Relaxed structures from a DFT study of CCHC adsorbed on Rh(111) precovered with 4.0 CO per nm²

They can include metastable forms and reference structures, such as a clean host or a free molecule. Learned potentials proposed many of the starting structures, and made any amorphous part.

A slab (C7HO4Rh64), relaxed in rev-vdW-DF2 with the first 32 atoms held:
76
Lattice="10.7803 0 0 -5.3901 9.336 0 0 0 22.5" pbc="T T F"
Rh 0 1.556 6
Rh 2.695 1.556 6
Rh 5.39 1.556 6
Rh 8.085 1.556 6
Rh -1.347 3.89 6
Rh 1.347 3.89 6
Rh 4.043 3.89 6
Rh 6.738 3.89 6
Rh -2.695 6.224 6
Rh 0 6.224 6
Rh 2.695 6.224 6
Rh 5.39 6.224 6
Rh -4.043 8.558 6
Rh -1.348 8.558 6
Rh 1.348 8.558 6
Rh 4.043 8.558 6
Rh 1.347 0.778 8.2
Rh 4.043 0.778 8.2
Rh 6.738 0.778 8.2
Rh 9.433 0.778 8.2
Rh 0 3.112 8.2
Rh 2.695 3.112 8.2
Rh 5.39 3.112 8.2
Rh 8.085 3.112 8.2
Rh -1.347 5.446 8.2
Rh 1.347 5.446 8.2
Rh 4.043 5.446 8.2
Rh 6.738 5.446 8.2
Rh -2.695 7.78 8.2
Rh 0 7.78 8.2
Rh 2.695 7.78 8.2
Rh 5.39 7.78 8.2
Rh 0.01 4.675 10.345
Rh 8.07 4.679 10.348
Rh 1.358 6.995 10.341
Rh 4.043 6.987 10.348
Rh 0.001 0.002 10.368
Rh 2.691 0.013 10.36
Rh 5.382 0.014 10.372
Rh 8.073 0.012 10.352
Rh 1.355 2.349 10.383
Rh 4.037 2.337 10.369
Rh 9.427 2.32 10.351
Rh 6.739 2.355 10.389
Rh 2.694 4.662 10.392
Rh 5.388 4.665 10.389
Rh -1.339 6.989 10.381
Rh 6.725 6.992 10.358
Rh 8.075 1.534 12.507
Rh -1.343 3.791 12.505
Rh 2.688 6.292 12.515
Rh -0.022 1.51 12.584
Rh 2.687 1.594 12.587
Rh 5.409 1.564 12.603
Rh 5.348 6.232 12.583
Rh -2.686 6.289 12.597
Rh 0.001 6.252 12.592
Rh -4.026 8.549 12.599
Rh 1.35 8.54 12.606
Rh 4.012 8.531 12.597
Rh -1.384 8.573 12.593
Rh 4.028 3.891 12.689
Rh 1.333 3.913 12.8
Rh 6.752 3.904 12.806
C -2.517 4.799 13.843
C -0.149 4.791 13.869
C 5.394 0.014 13.968
C 5.37 9.311 13.972
C 2.629 3.018 14.129
C 5.276 4.701 14.092
C -1.342 4.403 14.589
O -0.016 9.333 15.154
O 5.367 9.312 15.158
O 2.69 2.885 15.3
O 5.264 4.885 15.26
H -1.353 3.724 15.449

A slab (C7HO4Rh64), relaxed in rev-vdW-DF2 with the first 32 atoms held:
76
Lattice="10.7803 0 0 -5.3901 9.336 0 0 0 22.5" pbc="T T F"
Rh 0 1.556 6
Rh 2.695 1.556 6
Rh 5.39 1.556 6
Rh 8.085 1.556 6
Rh -1.347 3.89 6
Rh 1.347 3.89 6
Rh 4.043 3.89 6
Rh 6.738 3.89 6
Rh -2.695 6.224 6
Rh 0 6.224 6
Rh 2.695 6.224 6
Rh 5.39 6.224 6
Rh -4.043 8.558 6
Rh -1.348 8.558 6
Rh 1.348 8.558 6
Rh 4.043 8.558 6
Rh 1.347 0.778 8.2
Rh 4.043 0.778 8.2
Rh 6.738 0.778 8.2
Rh 9.433 0.778 8.2
Rh 0 3.112 8.2
Rh 2.695 3.112 8.2
Rh 5.39 3.112 8.2
Rh 8.085 3.112 8.2
Rh -1.347 5.446 8.2
Rh 1.347 5.446 8.2
Rh 4.043 5.446 8.2
Rh 6.738 5.446 8.2
Rh -2.695 7.78 8.2
Rh 0 7.78 8.2
Rh 2.695 7.78 8.2
Rh 5.39 7.78 8.2
Rh 9.438 2.322 10.348
Rh 0 4.676 10.349
Rh 8.069 4.681 10.341
Rh 6.73 7.004 10.344
Rh 0.008 0.003 10.351
Rh 2.7 0.005 10.385
Rh 5.385 0.005 10.37
Rh 8.067 0.005 10.366
Rh 1.352 2.343 10.383
Rh 4.044 2.337 10.368
Rh 6.729 2.347 10.396
Rh 2.676 4.656 10.381
Rh 5.384 4.659 10.391
Rh -1.349 6.999 10.402
Rh 1.356 6.998 10.355
Rh 4.033 6.988 10.352
Rh -1.383 3.802 12.497
Rh 2.718 6.207 12.518
Rh 5.347 6.277 12.524
Rh -4.065 8.529 12.53
Rh -0.001 1.514 12.58
Rh 8.102 1.513 12.59
Rh 2.675 1.576 12.613
Rh 5.373 1.595 12.597
Rh 4.047 3.931 12.62
Rh -2.719 6.264 12.594
Rh -0.004 6.269 12.595
Rh 1.329 8.546 12.596
Rh 4.061 8.534 12.596
Rh -1.358 8.592 12.682
Rh 1.319 3.916 12.786
Rh 6.738 3.916 12.795
C -2.553 4.799 13.87
C -0.174 4.808 13.851
C 1.37 2.229 14.041
C 2.7 9.309 13.966
C 5.385 3.068 14.085
C -1.286 8.649 14.527
C -1.356 4.392 14.579
O 1.283 2.107 15.219
O 2.695 9.31 15.154
O 5.233 2.994 15.257
H -1.345 3.688 15.419
O -1.249 8.676 15.678

A slab (C7HO4Rh64), relaxed in rev-vdW-DF2 with the first 32 atoms held:
76
Lattice="10.7803 0 0 -5.3901 9.336 0 0 0 22.5" pbc="T T F"
Rh 0 1.556 6
Rh 2.695 1.556 6
Rh 5.39 1.556 6
Rh 8.085 1.556 6
Rh -1.347 3.89 6
Rh 1.347 3.89 6
Rh 4.043 3.89 6
Rh 6.738 3.89 6
Rh -2.695 6.224 6
Rh 0 6.224 6
Rh 2.695 6.224 6
Rh 5.39 6.224 6
Rh -4.043 8.558 6
Rh -1.348 8.558 6
Rh 1.348 8.558 6
Rh 4.043 8.558 6
Rh 1.347 0.778 8.2
Rh 4.043 0.778 8.2
Rh 6.738 0.778 8.2
Rh 9.433 0.778 8.2
Rh 0 3.112 8.2
Rh 2.695 3.112 8.2
Rh 5.39 3.112 8.2
Rh 8.085 3.112 8.2
Rh -1.347 5.446 8.2
Rh 1.347 5.446 8.2
Rh 4.043 5.446 8.2
Rh 6.738 5.446 8.2
Rh -2.695 7.78 8.2
Rh 0 7.78 8.2
Rh 2.695 7.78 8.2
Rh 5.39 7.78 8.2
Rh 0.002 4.676 10.349
Rh 8.068 4.683 10.341
Rh 6.732 6.999 10.347
Rh 0.01 0 10.352
Rh 2.697 0.002 10.386
Rh 5.382 0.013 10.374
Rh 8.07 0.006 10.368
Rh -1.341 2.321 10.35
Rh 1.351 2.343 10.381
Rh 4.048 2.335 10.352
Rh 6.728 2.355 10.395
Rh 2.685 4.66 10.391
Rh 5.382 4.665 10.388
Rh -1.346 6.999 10.396
Rh 1.361 6.997 10.353
Rh 4.03 6.988 10.354
Rh 5.367 1.581 12.524
Rh -1.374 3.799 12.499
Rh 2.689 6.229 12.509
Rh -4.072 8.528 12.532
Rh 0.008 1.512 12.579
Rh 8.079 1.531 12.592
Rh 2.7 1.585 12.613
Rh 4.037 3.893 12.615
Rh -2.7 6.276 12.589
Rh -0.001 6.271 12.592
Rh 5.351 6.268 12.599
Rh 1.327 8.55 12.602
Rh 4.062 8.545 12.595
Rh -1.36 8.591 12.701
Rh 1.322 3.912 12.789
Rh 6.744 3.907 12.809
C -2.522 4.801 13.853
C -0.154 4.812 13.854
C 1.383 2.233 14.042
C 2.688 9.314 13.967
C 5.239 4.709 14.051
C -1.32 8.588 14.544
C -1.337 4.399 14.581
O 1.299 2.101 15.219
O 5.16 4.832 15.226
O 2.699 9.319 15.155
H -1.332 3.705 15.428
O -1.301 8.578 15.696

A slab (C7HO4Rh64), relaxed in rev-vdW-DF2 with the first 32 atoms held:
76
Lattice="10.7803 0 0 -5.3901 9.336 0 0 0 22.5" pbc="T T F"
Rh 0 1.556 6
Rh 2.695 1.556 6
Rh 5.39 1.556 6
Rh 8.085 1.556 6
Rh -1.347 3.89 6
Rh 1.347 3.89 6
Rh 4.043 3.89 6
Rh 6.738 3.89 6
Rh -2.695 6.224 6
Rh 0 6.224 6
Rh 2.695 6.224 6
Rh 5.39 6.224 6
Rh -4.043 8.558 6
Rh -1.348 8.558 6
Rh 1.348 8.558 6
Rh 4.043 8.558 6
Rh 1.347 0.778 8.2
Rh 4.043 0.778 8.2
Rh 6.738 0.778 8.2
Rh 9.433 0.778 8.2
Rh 0 3.112 8.2
Rh 2.695 3.112 8.2
Rh 5.39 3.112 8.2
Rh 8.085 3.112 8.2
Rh -1.347 5.446 8.2
Rh 1.347 5.446 8.2
Rh 4.043 5.446 8.2
Rh 6.738 5.446 8.2
Rh -2.695 7.78 8.2
Rh 0 7.78 8.2
Rh 2.695 7.78 8.2
Rh 5.39 7.78 8.2
Rh 1.333 2.338 10.344
Rh 2.681 4.662 10.334
Rh 1.329 7.014 10.342
Rh 4.053 7.012 10.344
Rh -0.017 9.328 10.341
Rh 4.041 2.334 10.363
Rh 6.736 2.348 10.371
Rh 9.427 2.336 10.374
Rh -2.693 4.677 10.372
Rh -0.003 4.683 10.398
Rh 5.393 4.688 10.385
Rh -1.351 6.994 10.392
Rh 6.728 7.007 10.396
Rh -5.382 9.331 10.367
Rh -2.696 9.319 10.359
Rh 2.699 9.324 10.382
Rh 2.667 1.549 12.516
Rh 1.398 3.829 12.51
Rh 2.676 6.12 12.487
Rh -1.359 8.621 12.516
Rh 5.39 1.546 12.608
Rh 0.007 1.571 12.602
Rh 8.077 1.574 12.601
Rh 4.021 3.841 12.592
Rh 6.693 3.925 12.61
Rh -2.711 6.216 12.611
Rh 1.339 8.62 12.599
Rh 4.024 8.609 12.586
Rh -1.345 3.923 12.68
Rh 5.367 6.248 12.691
Rh -4.006 8.574 12.698
Rh 0.004 6.254 12.801
C 3.901 7.098 13.81
C 1.51 7.138 13.852
C 9.436 2.325 14.008
C 5.391 3.118 14.005
C -1.329 5.435 14.131
C -3.909 8.653 14.535
C 2.711 6.728 14.557
O 9.435 2.205 15.187
O 5.363 3.117 15.19
O -1.509 5.484 15.297
H 2.714 6.046 15.415
O -3.853 8.688 15.685

A slab (C7HO4Rh64), relaxed in rev-vdW-DF2 with the first 32 atoms held:
76
Lattice="10.7803 0 0 -5.3901 9.336 0 0 0 22.5" pbc="T T F"
Rh 0 1.556 6
Rh 2.695 1.556 6
Rh 5.39 1.556 6
Rh 8.085 1.556 6
Rh -1.347 3.89 6
Rh 1.347 3.89 6
Rh 4.043 3.89 6
Rh 6.738 3.89 6
Rh -2.695 6.224 6
Rh 0 6.224 6
Rh 2.695 6.224 6
Rh 5.39 6.224 6
Rh -4.043 8.558 6
Rh -1.348 8.558 6
Rh 1.348 8.558 6
Rh 4.043 8.558 6
Rh 1.347 0.778 8.2
Rh 4.043 0.778 8.2
Rh 6.738 0.778 8.2
Rh 9.433 0.778 8.2
Rh 0 3.112 8.2
Rh 2.695 3.112 8.2
Rh 5.39 3.112 8.2
Rh 8.085 3.112 8.2
Rh -1.347 5.446 8.2
Rh 1.347 5.446 8.2
Rh 4.043 5.446 8.2
Rh 6.738 5.446 8.2
Rh -2.695 7.78 8.2
Rh 0 7.78 8.2
Rh 2.695 7.78 8.2
Rh 5.39 7.78 8.2
Rh 9.429 2.311 10.344
Rh 0.015 4.681 10.341
Rh 8.074 4.677 10.341
Rh 0 0.002 10.368
Rh 2.693 0.008 10.365
Rh 5.381 0.008 10.369
Rh 8.074 0.002 10.367
Rh 1.353 2.345 10.389
Rh 4.033 2.334 10.374
Rh 6.744 2.343 10.379
Rh 2.688 4.664 10.389
Rh 5.391 4.669 10.375
Rh -1.337 6.987 10.383
Rh 1.359 7.004 10.359
Rh 4.042 6.995 10.368
Rh 6.723 7 10.354
Rh 8.072 1.562 12.502
Rh -1.341 3.793 12.484
Rh 5.373 6.202 12.52
Rh -0.028 1.509 12.582
Rh 2.684 1.594 12.594
Rh 5.408 1.589 12.609
Rh 4.045 3.914 12.619
Rh -0.027 6.242 12.597
Rh -2.708 6.293 12.598
Rh 2.715 6.262 12.588
Rh -4.031 8.555 12.602
Rh -1.377 8.58 12.592
Rh 6.729 3.903 12.694
Rh 4.031 8.544 12.685
Rh 1.333 8.554 12.687
Rh 1.323 3.918 12.801
C -2.596 4.768 13.813
C -0.2 4.783 13.869
C 0.013 0.006 14.027
C 5.368 0.039 14.018
C 2.688 3.069 14.084
C 2.684 7.767 14.094
C -1.411 4.378 14.56
O 0.107 0.071 15.206
O 5.253 0.089 15.195
O 2.841 3.002 15.255
O 2.679 7.643 15.267
H -1.424 3.684 15.409

A slab (C4O4Rh64), relaxed in rev-vdW-DF2 with the first 32 atoms held:
72
Lattice="10.7803 0 0 -5.3901 9.336 0 0 0 22.5" pbc="T T F"
Rh 0 1.556 6
Rh 2.695 1.556 6
Rh 5.39 1.556 6
Rh 8.085 1.556 6
Rh -1.347 3.89 6
Rh 1.347 3.89 6
Rh 4.043 3.89 6
Rh 6.738 3.89 6
Rh -2.695 6.224 6
Rh 0 6.224 6
Rh 2.695 6.224 6
Rh 5.39 6.224 6
Rh -4.043 8.558 6
Rh -1.348 8.558 6
Rh 1.348 8.558 6
Rh 4.043 8.558 6
Rh 1.347 0.778 8.2
Rh 4.043 0.778 8.2
Rh 6.738 0.778 8.2
Rh 9.433 0.778 8.2
Rh 0 3.112 8.2
Rh 2.695 3.112 8.2
Rh 5.39 3.112 8.2
Rh 8.085 3.112 8.2
Rh -1.347 5.446 8.2
Rh 1.347 5.446 8.2
Rh 4.043 5.446 8.2
Rh 6.738 5.446 8.2
Rh -2.695 7.78 8.2
Rh 0 7.78 8.2
Rh 2.695 7.78 8.2
Rh 5.39 7.78 8.2
Rh 2.687 4.668 10.349
Rh 0.003 0.007 10.358
Rh 2.697 0.005 10.375
Rh 8.072 0.006 10.371
Rh -1.347 2.334 10.358
Rh 1.349 2.33 10.372
Rh 4.041 2.334 10.368
Rh 6.726 2.33 10.371
Rh -2.691 4.675 10.351
Rh -0.008 4.675 10.362
Rh 5.381 4.664 10.372
Rh -4.045 7.009 10.359
Rh -1.349 7.019 10.38
Rh 1.345 7.008 10.361
Rh 4.033 7.004 10.356
Rh -0.005 9.335 10.365
Rh -1.395 3.911 12.518
Rh -2.718 6.217 12.518
Rh 0.004 6.214 12.53
Rh 2.691 6.199 12.52
Rh 5.376 6.26 12.525
Rh -4.067 8.533 12.521
Rh -0.019 1.569 12.591
Rh 2.679 1.555 12.601
Rh 5.361 1.575 12.586
Rh 8.1 1.579 12.601
Rh 1.332 3.929 12.587
Rh 4.039 3.933 12.603
Rh 6.748 3.906 12.601
Rh 1.331 8.549 12.588
Rh 4.062 8.545 12.598
Rh -1.357 8.556 12.688
C 1.336 2.353 13.955
C 5.393 3.133 13.984
C 2.706 9.335 13.951
C -1.318 8.625 14.533
O 1.33 2.362 15.142
O 2.682 9.335 15.137
O 5.385 3.12 15.168
O -1.295 8.666 15.683
